Relaxed structures: P2/c ZnWO4(110) on P3121 GeO2(10-11)

2 cells of ZnWO4(110) on 2 of GeO2(10-11), with [001] along [1-210]; the film is strained by +0.4% and −3.7% in the plane and +2.8% along its normal. The learned potential PET-MAD placed the film on the substrate, for up to three pairs of terminations. DFT then relaxed up to 6 Å on each side of the interface, with the rest of the substrate held and the rest of the film rigid, and the same atoms of each slab alone.

The interface (36 Ge, 152 O, 20 W and 20 Zn atoms), relaxed in r2SCAN+rVV10:
228
Lattice="4.9275 0 0 0 14.1621 0 0 0 53.76" pbc="T T F"
O 1.524 1.927 7.24
O 3.988 9.008 7.24
O 4.482 4.033 7.949
O 2.019 11.114 7.949
Ge 0.605 2.662 8.391
Ge 3.069 9.743 8.391
O 2.32 5.785 8.536
O 4.783 12.866 8.536
Ge 3.925 5.257 8.987
Ge 1.462 12.338 8.987
O 4.749 6.808 9.085
O 2.285 13.889 9.085
Ge 1.492 7.062 9.339
Ge 3.956 14.143 9.339
O 4.391 1.62 9.396
O 1.927 8.701 9.396
O 1.402 3.348 9.876
O 3.866 10.428 9.876
O 3.895 4.797 10.697
O 1.431 11.878 10.697
O 1.803 6.716 11.293
O 4.267 13.797 11.293
Ge 1.156 2.746 11.469
Ge 3.62 9.827 11.469
O 2.004 1.218 11.769
O 4.468 8.299 11.769
Ge 2.807 5.279 11.931
Ge 0.343 12.361 11.931
O 4.503 2.464 12.156
O 2.039 9.545 12.156
Ge 3.618 1 12.358
Ge 1.154 8.081 12.358
O 1.726 4.053 12.501
O 4.19 11.134 12.501
O 3.76 5.784 13.288
O 1.296 12.865 13.288
O 3.76 0.464 13.999
O 1.296 7.545 13.999
O 1.726 2.195 14.786
O 4.19 9.276 14.786
Ge 3.564 5.299 14.961
Ge 1.1 12.38 14.961
Ge 2.727 0.869 15.347
O 4.369 3.769 15.251
Ge 0.264 7.95 15.347
O 1.905 10.85 15.251
O 1.905 5.05 15.442
O 4.369 12.131 15.442
Ge 1.1 3.521 15.732
Ge 3.564 10.602 15.732
O 4.19 6.625 15.907
O 1.726 13.706 15.907
O 3.76 1.275 16.694
O 1.296 8.356 16.694
O 1.296 3.035 17.405
O 3.76 10.116 17.405
O 4.19 4.766 18.192
O 1.726 11.847 18.192
Ge 3.564 0.789 18.367
Ge 1.1 7.871 18.367
O 1.905 6.341 18.656
O 4.369 13.422 18.656
O 1.905 0.541 18.848
Ge 0.264 3.441 18.752
O 4.369 7.622 18.848
Ge 2.727 10.522 18.752
Ge 3.564 6.092 19.137
Ge 1.1 13.173 19.137
O 4.19 2.115 19.312
O 1.726 9.196 19.312
O 1.296 3.846 20.099
O 3.76 10.927 20.099
O 3.76 5.607 20.81
O 1.296 12.688 20.81
O 1.659 7.31 21.482
O 4.254 0.228 21.723
Ge 1.113 3.33 21.762
Ge 3.552 10.453 21.768
O 4.34 8.909 21.991
O 1.923 1.817 22.13
Ge 2.66 6.012 22.1
O 4.37 3.094 22.173
O 1.895 10.174 22.242
Ge 0.339 13.05 22.23
Ge 1.07 8.642 22.44
Ge 3.594 1.586 22.587
O 1.731 4.658 22.706
O 4.225 11.735 22.732
O 3.55 6.532 23.495
O 1.458 13.336 23.55
O 1.167 8.099 24.098
O 3.843 1.241 24.275
O 3.983 9.869 25.013
O 4.335 4.384 25.119
Ge 3.41 5.87 25.11
Ge 1.33 13.032 25.279
O 1.742 2.861 25.386
Ge 0.1 8.504 25.403
Ge 2.914 1.612 25.698
O 4.581 12.735 25.684
O 1.84 5.651 25.824
O 2.115 11.616 25.935
O 1.93 0.249 26.147
Ge 0.87 4.202 26.074
O 4.136 7.145 26.067
Ge 3.808 11.215 26.13
O 1 9.108 26.736
O 4.066 1.943 26.948
O 0.373 4.065 27.734
O 4.308 10.852 27.799
O 0.464 0.016 28.423
W 0.181 1.745 28.532
O 0.916 7.369 28.645
W 0.446 9.077 28.583
Zn 0.212 5.61 28.795
Zn 4.82 12.387 28.897
O 1.793 2.33 28.973
O 1.73 9.995 29.312
O 3.337 6.14 29.386
O 3.109 13.228 29.413
O 4.128 9.002 29.863
O 4.202 1.908 30.027
O 1.053 5.091 30.54
O 0.907 12.24 30.581
Zn 2.46 2.56 30.864
W 2.596 6.062 30.971
Zn 2.62 9.562 31.04
W 2.496 13.191 31.052
O 1.756 0.654 31.267
O 1.847 7.684 31.274
O 3.453 4.234 31.354
O 3.419 11.338 31.373
O 0.833 2.964 32.129
O 4.163 6.429 32.071
O 4.073 13.546 32.099
O 0.796 10.019 32.157
W 0.097 4.577 32.445
Zn 0.198 8.097 32.441
W 0.06 11.635 32.424
Zn 0.131 1.058 32.455
O 1.644 5.514 32.915
O 1.607 12.597 32.915
O 3.329 1.95 33.101
O 3.333 9.013 33.09
O 4.282 4.448 34.052
O 4.282 11.529 34.052
O 1.04 0.886 34.238
O 1.04 7.968 34.238
W 2.596 1.82 34.706
Zn 2.548 5.348 34.732
W 2.596 8.901 34.706
Zn 2.548 12.429 34.732
O 1.832 3.424 34.973
O 3.489 7.059 35.035
O 1.832 10.505 34.973
O 3.489 14.14 35.035
O 4.153 2.162 35.812
O 4.153 9.243 35.812
O 0.88 5.801 35.87
O 0.88 12.882 35.87
W 0.113 0.322 36.144
Zn 0.163 3.877 36.115
W 0.113 7.403 36.144
Zn 0.163 10.958 36.115
O 1.673 1.256 36.606
O 1.673 8.337 36.606
O 3.359 4.772 36.799
O 3.359 11.854 36.799
O 4.306 0.211 37.758
O 4.306 7.292 37.758
O 1.064 3.731 37.943
O 1.064 10.812 37.943
Zn 2.572 1.111 38.438
W 2.62 4.664 38.412
Zn 2.572 8.192 38.438
W 2.62 11.745 38.412
O 3.512 2.822 38.74
O 1.856 6.268 38.679
O 3.512 9.902 38.74
O 1.856 13.349 38.679
O 4.177 5.006 39.518
O 4.177 12.087 39.518
O 0.904 1.564 39.576
O 0.904 8.645 39.576
W 0.137 3.166 39.85
Zn 0.186 6.721 39.82
W 0.137 10.247 39.85
Zn 0.186 13.802 39.82
O 1.696 4.1 40.312
O 1.696 11.181 40.312
O 3.382 0.536 40.505
O 3.382 7.617 40.505
O 4.314 3.046 41.454
O 4.314 10.127 41.454
O 1.09 6.555 41.655
O 1.09 13.636 41.655
W 2.642 0.391 42.107
W 2.642 7.472 42.107
Zn 2.565 3.949 42.175
Zn 2.565 11.03 42.175
O 1.862 1.99 42.368
O 1.862 9.071 42.368
O 3.517 5.657 42.492
O 3.517 12.738 42.492
O 4.205 0.755 43.215
O 0.879 4.425 43.248
O 4.205 7.836 43.215
O 0.879 11.506 43.248
Zn 0.108 2.529 43.419
Zn 0.108 9.61 43.419
W 0.171 6.041 43.595
W 0.171 13.122 43.595
O 3.259 3.27 44.149
O 1.75 6.928 44.094
O 3.259 10.351 44.149
O 1.75 14.009 44.094
O 4.451 5.926 45.222
O 4.451 13.007 45.222
O 0.74 2.649 45.296
O 0.74 9.729 45.296
W 2.412 3 45.694
W 2.412 10.081 45.694
Zn 2.73 6.586 45.863
Zn 2.73 13.667 45.863
O 2.935 1.423 46.432
O 2.935 8.504 46.432
O 2.426 4.616 46.501
O 2.426 11.697 46.501

The strained slab of P2/c ZnWO4(110) alone (80 O, 20 W and 20 Zn atoms), relaxed in r2SCAN+rVV10:
120
Lattice="4.9275 0 0 0 14.1621 0 0 0 32" pbc="T T F"
O 0.058 8.064 6.575
O 0.497 0.27 6.959
O 4.61 3.27 6.953
O 4.563 10.92 7.059
Zn 0.044 12.657 7.623
W 0.192 9.329 7.729
W 0.398 1.845 7.806
Zn 4.674 4.845 7.991
O 1.916 9.549 8.103
O 2.011 2.414 8.214
O 3.326 6.152 8.284
O 3.238 13.356 8.294
O 4.436 1.637 9.328
O 4.329 8.786 9.296
O 1.059 5.097 9.415
O 1.012 12.262 9.423
W 2.603 6.097 9.902
Zn 2.607 9.605 9.934
W 2.591 13.142 9.904
Zn 2.668 2.466 10.094
O 1.87 0.602 10.249
O 3.577 4.219 10.169
O 1.832 7.67 10.166
O 3.487 11.354 10.246
O 4.156 6.417 11.002
O 4.155 13.514 11.032
O 0.905 2.989 11.141
O 0.905 10.101 11.087
Zn 0.136 8.199 11.235
Zn 0.199 1.022 11.338
W 0.137 4.588 11.375
W 0.118 11.695 11.37
O 1.706 5.513 11.787
O 1.66 12.62 11.842
O 3.381 1.977 12.027
O 3.353 9.045 12.017
O 4.299 4.463 12.97
O 4.299 11.544 12.97
O 1.057 0.901 13.156
O 1.057 7.983 13.156
W 2.613 1.835 13.624
W 2.613 8.916 13.624
Zn 2.565 5.363 13.65
Zn 2.565 12.444 13.65
O 1.849 3.439 13.891
O 1.849 10.52 13.891
O 3.506 7.074 13.952
O 3.506 14.155 13.952
O 4.17 2.177 14.73
O 4.17 9.258 14.73
O 0.897 5.816 14.788
O 0.897 12.897 14.788
Zn 0.18 3.892 15.033
Zn 0.18 10.973 15.033
W 0.13 0.337 15.062
W 0.13 7.418 15.062
O 1.69 1.271 15.524
O 1.69 8.352 15.524
O 3.376 4.788 15.717
O 3.376 11.869 15.717
O 4.323 0.226 16.676
O 4.323 7.307 16.676
O 1.081 3.746 16.861
O 1.081 10.827 16.861
W 2.637 4.679 17.33
W 2.637 11.76 17.33
Zn 2.589 1.126 17.356
Zn 2.589 8.207 17.356
O 1.873 6.283 17.597
O 1.873 13.364 17.597
O 3.529 2.837 17.658
O 3.529 9.918 17.658
O 4.194 5.021 18.436
O 4.194 12.102 18.436
O 0.921 1.579 18.494
O 0.921 8.66 18.494
Zn 0.203 6.736 18.738
Zn 0.203 13.817 18.738
W 0.154 3.181 18.767
W 0.154 10.262 18.767
O 1.713 4.115 19.23
O 1.713 11.196 19.23
O 3.399 0.551 19.423
O 3.399 7.632 19.423
O 4.331 3.061 20.372
O 4.331 10.142 20.372
O 1.107 6.57 20.573
O 1.107 13.651 20.573
W 2.659 0.406 21.024
W 2.659 7.487 21.024
Zn 2.582 3.964 21.093
Zn 2.582 11.046 21.093
O 1.879 2.005 21.286
O 1.879 9.086 21.286
O 3.534 5.673 21.41
O 3.534 12.754 21.41
O 4.221 0.77 22.132
O 4.221 7.851 22.132
O 0.896 4.44 22.165
O 0.896 11.521 22.165
Zn 0.125 2.544 22.337
Zn 0.125 9.625 22.337
W 0.188 6.056 22.512
W 0.188 13.137 22.512
O 1.767 6.944 23.012
O 1.767 14.024 23.012
O 3.276 3.285 23.067
O 3.276 10.366 23.067
O 4.468 5.941 24.14
O 4.468 13.022 24.14
O 0.757 2.664 24.214
O 0.757 9.745 24.214
W 2.428 3.015 24.612
W 2.428 10.096 24.612
Zn 2.747 6.602 24.781
Zn 2.747 13.682 24.781
O 2.952 1.438 25.35
O 2.443 4.631 25.418
O 2.952 8.519 25.35
O 2.443 11.712 25.418

The interface (36 Ge, 152 O, 20 W and 20 Zn atoms), relaxed in r2SCAN+rVV10:
228
Lattice="4.9275 0 0 0 14.1621 0 0 0 53.76" pbc="T T F"
O 1.524 1.927 7.003
O 3.988 9.008 7.003
O 4.482 4.033 7.712
O 2.019 11.114 7.712
Ge 0.605 2.662 8.154
Ge 3.069 9.743 8.154
O 2.32 5.785 8.299
O 4.783 12.866 8.299
Ge 3.925 5.257 8.75
O 4.749 6.808 8.848
Ge 1.462 12.338 8.75
O 2.285 13.889 8.848
Ge 1.492 7.062 9.102
Ge 3.956 14.143 9.102
O 4.391 1.62 9.159
O 1.927 8.701 9.159
O 1.402 3.348 9.639
O 3.866 10.428 9.639
O 3.895 4.797 10.46
O 1.431 11.878 10.46
O 1.803 6.716 11.056
O 4.267 13.797 11.056
Ge 1.156 2.746 11.232
Ge 3.62 9.827 11.232
O 2.004 1.218 11.532
O 4.468 8.299 11.532
Ge 2.807 5.279 11.694
Ge 0.343 12.361 11.694
O 4.503 2.464 11.919
O 2.039 9.545 11.919
Ge 3.618 1 12.121
Ge 1.154 8.081 12.121
O 1.726 4.053 12.264
O 4.19 11.134 12.264
O 3.76 5.784 13.051
O 1.296 12.865 13.051
O 3.76 0.464 13.762
O 1.296 7.545 13.762
O 1.726 2.195 14.549
O 4.19 9.276 14.549
Ge 3.564 5.299 14.724
Ge 1.1 12.38 14.724
O 4.369 3.769 15.014
O 1.905 10.85 15.014
Ge 2.727 0.869 15.11
Ge 0.264 7.95 15.11
O 1.905 5.05 15.205
O 4.369 12.131 15.205
Ge 1.1 3.521 15.495
Ge 3.564 10.602 15.495
O 4.19 6.625 15.67
O 1.726 13.706 15.67
O 3.76 1.275 16.457
O 1.296 8.356 16.457
O 1.296 3.035 17.168
O 3.76 10.116 17.168
O 4.19 4.766 17.955
O 1.726 11.847 17.955
Ge 3.564 0.789 18.13
Ge 1.1 7.871 18.13
O 1.905 6.341 18.419
O 4.369 13.422 18.419
Ge 0.264 3.441 18.515
Ge 2.727 10.522 18.515
O 1.905 0.541 18.611
O 4.369 7.622 18.611
Ge 3.564 6.092 18.9
Ge 1.1 13.173 18.9
O 4.19 2.115 19.075
O 1.726 9.196 19.075
O 1.296 3.846 19.862
O 3.76 10.927 19.862
O 3.76 5.607 20.573
O 1.296 12.688 20.573
O 4.131 0.269 21.279
Ge 1.137 3.369 21.54
Ge 3.597 10.418 21.54
O 1.767 7.343 21.605
O 1.946 1.849 21.786
Ge 0.21 13.128 21.856
Ge 2.819 6.007 21.994
O 4.417 8.941 22.012
O 1.935 10.158 21.968
O 4.419 3.104 22.054
Ge 3.583 1.578 22.307
O 1.817 4.657 22.503
Ge 1.148 8.697 22.526
O 4.227 11.76 22.469
O 1.189 13.665 23.176
O 3.989 6.362 23.25
O 3.79 1.007 23.942
O 1.408 8.383 24.227
O 2.01 11.429 24.547
O 1.823 2.675 24.799
Ge 1.107 12.938 24.754
Ge 3.832 5.94 24.941
O 2.127 5.669 25.232
O 4.588 4.39 25.284
Ge 2.837 1.328 25.378
O 4.442 12.665 25.399
O 4.261 9.799 25.484
Ge 1.354 4.14 25.577
Ge 3.416 11.277 25.565
Ge 0.564 8.557 25.77
O 1.816 14.116 25.811
O 4.408 7.175 26.013
O 3.732 1.609 26.802
O 1.558 8.782 27.143
O 2.471 11.5 27.073
O 1.751 3.947 27.291
O 4.102 5.388 28.228
O 4.392 12.661 28.338
Zn 3.163 0.842 28.393
Zn 2.726 8.029 28.451
W 2.676 4.455 28.785
W 2.922 11.637 28.829
O 1.736 6.335 28.941
O 3.621 9.99 28.957
O 1.977 13.55 29.021
O 3.429 2.885 29.157
O 4.381 7.663 29.628
O 1.276 11.292 29.739
O 4.584 0.646 29.829
O 1.067 4.217 29.897
W 0.194 6.056 30.062
W 0.41 13.19 30.059
Zn 0.211 9.572 30.179
Zn 0.176 2.544 30.287
O 3.544 5.15 30.615
O 3.751 12.193 30.629
O 1.915 8.717 30.788
O 1.915 1.63 30.87
O 0.902 6.276 31.671
O 1.05 13.236 31.721
O 4.201 2.711 32.005
O 4.212 9.754 31.954
Zn 2.677 5.309 32.435
W 2.641 8.835 32.408
Zn 2.759 12.371 32.416
W 2.658 1.738 32.455
O 3.448 0.133 32.679
O 3.385 7.22 32.677
O 1.762 10.671 32.745
O 1.754 3.607 32.761
O 1.099 1.413 33.536
O 1.099 8.494 33.536
O 4.372 4.854 33.594
O 4.372 11.935 33.594
Zn 0.162 6.778 33.838
Zn 0.162 13.859 33.838
W 0.211 3.252 33.867
W 0.211 10.333 33.867
O 3.579 2.319 34.33
O 3.579 9.4 34.33
O 1.893 5.883 34.523
O 1.893 12.964 34.523
O 0.946 3.363 35.481
O 0.946 10.444 35.481
O 4.188 6.925 35.667
O 4.188 14.006 35.667
W 2.632 5.991 36.135
W 2.632 13.072 36.135
Zn 2.68 2.464 36.162
Zn 2.68 9.545 36.162
O 3.396 4.388 36.403
O 3.396 11.469 36.403
O 1.739 0.753 36.464
O 1.739 7.834 36.464
O 1.075 5.65 37.242
O 1.075 12.731 37.242
O 4.348 2.01 37.299
O 4.348 9.091 37.299
Zn 0.138 3.934 37.544
Zn 0.138 11.015 37.544
W 0.188 0.408 37.573
W 0.188 7.489 37.573
O 3.555 6.556 38.035
O 3.555 13.637 38.035
O 1.87 3.039 38.228
O 1.87 10.12 38.228
O 0.922 0.519 39.187
O 0.922 7.6 39.187
O 4.165 4.081 39.373
O 4.165 11.162 39.373
W 2.608 3.147 39.841
W 2.608 10.228 39.841
Zn 2.657 6.701 39.867
Zn 2.657 13.782 39.867
O 3.373 1.544 40.108
O 3.373 8.624 40.108
O 1.716 4.99 40.169
O 1.716 12.071 40.169
O 1.054 2.807 40.934
O 1.054 9.888 40.934
O 4.321 6.244 41.001
O 4.321 13.325 41.001
W 0.162 4.64 41.249
W 0.162 11.721 41.249
Zn 0.102 1.097 41.29
Zn 0.102 8.178 41.29
O 3.533 3.704 41.732
O 3.533 10.785 41.732
O 1.794 0.235 42.017
O 1.794 7.316 42.017
O 0.891 4.744 42.872
O 0.891 11.825 42.872
O 4.08 1.267 43.037
O 4.08 8.348 43.037
Zn 2.723 3.793 43.548
Zn 2.723 10.874 43.548
W 2.558 0.423 43.624
W 2.558 7.504 43.624
O 3.149 5.778 43.906
O 3.149 12.859 43.906
O 1.684 2.199 44
O 1.684 9.28 44
Zn 0.035 5.422 44.6
Zn 0.035 12.503 44.6
O 0.963 -0.001 44.77
O 4.341 3.568 44.813
O 0.963 7.08 44.77
O 4.341 10.649 44.813
W 0.107 1.857 45.207
W 0.107 8.938 45.207
O 3.51 0.915 45.458
O 3.51 7.996 45.458
O 0.762 2.103 46.745
O 0.762 9.184 46.745

The strained slab of P2/c ZnWO4(110) alone (80 O, 20 W and 20 Zn atoms), relaxed in r2SCAN+rVV10:
120
Lattice="4.9275 0 0 0 14.1621 0 0 0 33.6" pbc="T T F"
O 2.05 4.312 6.904
O 2.05 11.392 6.904
O 4.236 5.484 8.187
O 4.236 12.565 8.187
W 2.707 4.55 8.443
W 2.707 11.631 8.443
O 3.39 2.835 8.83
O 3.39 9.916 8.83
O 1.847 6.397 8.884
O 1.847 13.478 8.884
Zn 2.778 0.977 9.041
Zn 2.778 8.058 9.041
O 4.588 0.615 9.745
O 1.124 4.2 9.654
O 4.588 7.696 9.745
O 1.124 11.281 9.654
W 0.252 5.971 10.03
W 0.252 13.052 10.03
Zn 0.087 2.602 10.103
Zn 0.087 9.683 10.103
O 3.655 5.13 10.608
O 3.655 12.211 10.608
O 1.92 1.647 10.785
O 1.92 8.728 10.785
O 1.016 6.168 11.637
O 1.016 13.248 11.637
O 4.206 2.694 11.922
O 4.206 9.775 11.922
W 2.652 1.755 12.405
Zn 2.708 5.299 12.358
W 2.652 8.836 12.405
Zn 2.708 12.38 12.358
O 3.422 0.15 12.645
O 3.422 7.231 12.645
O 1.756 3.593 12.716
O 1.756 10.675 12.716
O 1.094 1.411 13.485
O 4.367 4.852 13.543
O 1.094 8.492 13.485
O 4.367 11.933 13.543
W 0.206 3.25 13.816
Zn 0.157 6.776 13.787
W 0.206 10.331 13.816
Zn 0.157 13.857 13.787
O 3.574 2.317 14.278
O 3.574 9.398 14.278
O 1.888 5.881 14.471
O 1.888 12.962 14.471
O 0.941 3.361 15.43
O 0.941 10.442 15.43
O 4.183 6.923 15.616
O 4.183 14.004 15.616
Zn 2.675 2.462 16.11
W 2.627 5.989 16.084
Zn 2.675 9.543 16.11
W 2.627 13.07 16.084
O 1.735 0.751 16.413
O 3.391 4.386 16.351
O 1.735 7.832 16.413
O 3.391 11.467 16.351
O 4.343 2.008 17.248
O 1.07 5.648 17.19
O 4.343 9.089 17.248
O 1.07 12.729 17.19
W 0.183 0.406 17.522
Zn 0.133 3.932 17.493
W 0.183 7.487 17.522
Zn 0.133 11.013 17.493
O 3.551 6.553 17.984
O 3.551 13.635 17.984
O 1.865 3.037 18.177
O 1.865 10.118 18.177
O 0.918 0.517 19.136
O 0.918 7.598 19.136
O 4.16 4.079 19.321
O 4.16 11.16 19.321
W 2.604 3.145 19.79
Zn 2.652 6.699 19.816
W 2.604 10.226 19.79
Zn 2.652 13.78 19.816
O 3.368 1.542 20.057
O 1.711 4.988 20.118
O 3.368 8.623 20.057
O 1.711 12.069 20.118
O 1.049 2.805 20.882
O 4.316 6.242 20.95
O 1.049 9.886 20.882
O 4.316 13.323 20.95
Zn 0.097 1.095 21.239
W 0.157 4.638 21.198
Zn 0.097 8.175 21.239
W 0.157 11.719 21.198
O 3.528 3.702 21.681
O 3.528 10.783 21.681
O 1.79 0.233 21.966
O 1.79 7.314 21.966
O 0.886 4.742 22.821
O 0.886 11.823 22.821
O 4.075 1.265 22.986
O 4.075 8.346 22.986
Zn 2.718 3.791 23.497
Zn 2.718 10.872 23.497
W 2.553 0.421 23.573
W 2.553 7.502 23.573
O 1.679 2.197 23.949
O 3.144 5.776 23.854
O 1.679 9.278 23.949
O 3.144 12.857 23.854
Zn 0.03 5.42 24.549
Zn 0.03 12.501 24.549
O 0.958 7.078 24.719
O 0.958 14.159 24.719
O 4.336 3.566 24.762
O 4.336 10.647 24.762
W 0.102 1.855 25.156
W 0.102 8.936 25.156
O 3.505 0.913 25.407
O 3.505 7.994 25.407
O 0.757 2.101 26.694
O 0.757 9.182 26.694
